Relaxed surfaces of Sc5P4S (I4/m)

Miller indices refer to the conventional cell with roughly a = 8.4 Å, c = 5.3 Å. A slab's termination, or an adsorbate's site, needn't be the most stable one. Unless it was free, the lattice is the bulk crystal's, which may come from another functional.

A (310) slab (16 P, 4 S and 20 Sc atoms), relaxed in r2SCAN:
40
Lattice="5.292 0 0 2.646 13.2464 0 0 0 22.9195" pbc="T T F"
P 5.292 0.015 7.38
S 2.646 2.65 7.44
P 5.292 5.27 7.372
P 2.646 7.959 7.401
P 5.292 10.596 7.422
Sc 5.292 2.65 7.64
Sc 2.646 5.343 7.616
Sc 5.292 7.948 7.604
Sc 2.646 10.594 7.597
Sc 5.292 13.204 7.617
Sc 5.292 0.031 10.113
Sc 5.292 5.301 10.09
Sc 2.646 7.916 10.122
Sc 5.292 10.593 10.122
P 5.292 13.235 10.146
Sc 2.646 2.652 10.156
P 5.292 2.657 10.163
P 2.646 5.291 10.165
P 5.292 7.956 10.162
S 2.646 10.6 10.151
Sc 5.292 2.618 12.806
P 2.646 2.66 12.773
Sc 2.646 5.303 12.798
S 5.292 5.296 12.769
P 2.646 7.939 12.757
Sc 5.292 7.98 12.798
Sc 2.646 10.595 12.829
P 5.292 10.605 12.755
P 2.646 13.238 12.757
Sc 5.292 13.243 12.764
Sc 0 -0.001 15.28
Sc 2.646 2.692 15.302
Sc 5.292 5.302 15.322
Sc 2.646 7.948 15.316
Sc 5.292 10.552 15.303
S 2.646 -0.001 15.479
P 5.292 2.634 15.54
P 2.646 5.3 15.497
P 5.292 7.936 15.519
P 2.646 10.625 15.547

A (001) slab (16 P, 4 S and 20 Sc atoms), relaxed in r2SCAN:
40
Lattice="8.3778 0 0 0 8.3778 0 0 0 22.838" pbc="T T F"
S 0 0 7.399
P 3.341 1.68 7.355
P 6.698 3.341 7.355
P 1.68 5.037 7.355
P 5.037 6.698 7.355
Sc 5.828 0.851 7.58
Sc 0.851 2.549 7.58
Sc 4.189 4.189 7.555
Sc 7.527 5.828 7.58
Sc 2.549 7.527 7.58
Sc 0 0 10.085
P 5.873 0.846 10.121
Sc 3.338 1.647 10.078
P 0.846 2.505 10.121
Sc 6.731 3.338 10.078
S 4.189 4.189 10.103
Sc 1.647 5.04 10.078
P 7.531 5.873 10.121
Sc 5.04 6.731 10.078
P 2.505 7.531 10.121
S 0 0 12.735
P 3.342 1.684 12.717
P 6.694 3.342 12.717
P 1.684 5.035 12.717
P 5.035 6.694 12.717
Sc 5.836 0.851 12.76
Sc 0.851 2.542 12.76
Sc 4.189 4.189 12.753
Sc 7.527 5.836 12.76
Sc 2.542 7.527 12.76
Sc 0 0 15.283
Sc 3.338 1.639 15.258
Sc 6.738 3.338 15.258
Sc 1.639 5.04 15.258
Sc 5.04 6.738 15.258
S 4.189 4.189 15.439
P 5.869 0.848 15.483
P 0.848 2.509 15.483
P 7.53 5.869 15.483
P 2.509 7.53 15.483
